Relaxed structures: In0.3125Al0.3125Ga0.375As0.25P0.75/Al0.0625Ga0.9375As on Al0.25Ga0.75As(001)

Each layer is strained to the substrate's lattice, and an alloy is one quasirandom cell.

Bulk In0.3125Al0.3125Ga0.375As0.25P0.75, strained in its (001) plane (5 Al, 4 As, 6 Ga, 5 In and 12 P atoms), relaxed in r2SCAN+rVV10:
32
Lattice="7.9974 0 0 0 7.9974 0 0 0 11.2267" pbc="T T T"
In 7.973 0.012 0.548
Ga 4.019 0.061 0.591
Al 7.972 3.972 0.629
Ga 4.022 3.939 0.673
P 1.989 3.986 1.935
As 2.091 0.004 2.008
P 6.004 3.893 2.028
As 5.901 0.099 2.099
Ga 5.963 2.053 3.547
In 2.041 5.945 3.545
In 5.965 5.94 3.531
In 2.024 2.046 3.558
P 7.888 1.928 4.92
P 4.096 2.034 5.035
P 7.993 6.08 5.012
P 4.013 5.97 5.124
Al 7.936 0.031 6.338
Ga 4.059 0.019 6.371
Ga 4.025 3.984 6.417
In 7.983 3.974 6.402
As 1.988 0.024 7.735
P 6.008 0.012 7.76
P 2.107 3.981 7.794
P 5.9 3.992 7.821
Al 2.026 2.048 9.14
Ga 5.963 2.009 9.111
Al 1.992 5.951 9.109
Al 6.013 5.993 9.08
P 7.985 2.116 10.377
P 7.981 5.871 10.401
P 4.005 2.011 10.483
As 4.023 5.991 10.506

A superlattice of the two layers (8 Al, 30 As, 31 Ga, 9 In and 18 P atoms), relaxed in r2SCAN:
96
Lattice="7.9974 0 0 0 7.9974 0 0 0 33.7789" pbc="T T T"
Ga 4.024 0.018 0.576
In 7.964 0.012 0.613
Ga 4.009 3.972 0.699
Al 7.978 3.969 0.704
P 1.996 3.994 1.98
As 2.112 7.991 2.021
As 5.876 0.097 2.124
P 5.989 3.895 2.058
In 2.034 2.034 3.574
Ga 5.945 2.053 3.57
In 5.961 5.942 3.556
In 2.043 5.953 3.579
P 7.887 1.924 4.922
P 7.99 6.081 5.031
P 4.092 2.032 5.062
P 4.014 5.968 5.148
Al 7.934 0.032 6.345
Ga 4.058 0.015 6.385
Ga 4.022 3.983 6.433
In 7.984 3.969 6.409
As 1.986 0.024 7.736
P 6.008 0.012 7.76
P 2.105 3.981 7.803
P 5.9 3.992 7.826
Al 2.027 2.043 9.138
Ga 5.961 2.005 9.104
Al 1.993 5.956 9.106
Al 6.01 5.997 9.074
P 7.984 2.111 10.357
P 7.98 5.875 10.381
P 4.006 2.001 10.476
As 4.024 6.002 10.501
In 7.976 0.011 11.753
Ga 4.023 0.065 11.831
Al 7.97 3.972 11.816
Ga 4.026 3.939 11.869
P 1.986 3.983 13.102
As 2.077 0.006 13.232
P 6.01 3.894 13.214
As 5.926 0.103 13.323
In 1.999 2.074 14.749
Ga 5.991 2.074 14.748
In 2.018 5.916 14.727
In 5.985 5.927 14.726
P 4.094 2.043 16.179
P 7.896 2.03 16.17
P 0.001 5.979 16.241
P 4.003 5.969 16.27
Ga 4.022 0.024 17.488
Al 7.977 0.019 17.47
Ga 7.977 3.99 17.53
Ga 4.024 3.985 17.551
As 1.996 0.026 18.87
As 6.006 0.005 18.915
As 1.997 3.979 18.913
As 6.005 4 18.961
Ga 2 1.992 20.323
Ga 6 1.992 20.338
Ga 2 6.009 20.283
Ga 5.998 6.011 20.333
As 0.005 1.996 21.732
As 3.996 1.998 21.73
As 0.012 6.005 21.716
As 3.988 6.004 21.716
Ga 0.005 4.003 23.125
Ga 3.995 4.003 23.125
Ga 0.005 7.995 23.128
Ga 3.995 7.996 23.13
As 1.998 0 24.533
As 2 4 24.538
As 5.999 4.001 24.531
As 6.001 7.996 24.527
Ga 1.997 1.995 25.939
Ga 6.001 1.996 25.937
Ga 1.997 6.003 25.937
Ga 6.001 6.002 25.936
As 3.997 1.983 27.341
As 0.001 6.008 27.349
As 3.998 6.013 27.335
As 0.002 1.988 27.356
Ga 0.003 4.002 28.741
Ga 3.995 4.001 28.708
Al 0.003 7.992 28.778
Ga 3.996 7.992 28.778
As 2.018 4.008 30.13
As 5.978 3.999 30.111
As 2 7.983 30.201
As 5.998 7.991 30.187
Ga 5.982 2.032 31.547
Ga 2.014 2.029 31.553
Ga 2.017 5.962 31.603
Ga 5.981 5.959 31.559
As 7.994 2.116 32.912
As 4.001 2.029 32.979
As 7.974 5.87 32.955
As 4.023 5.964 33.025
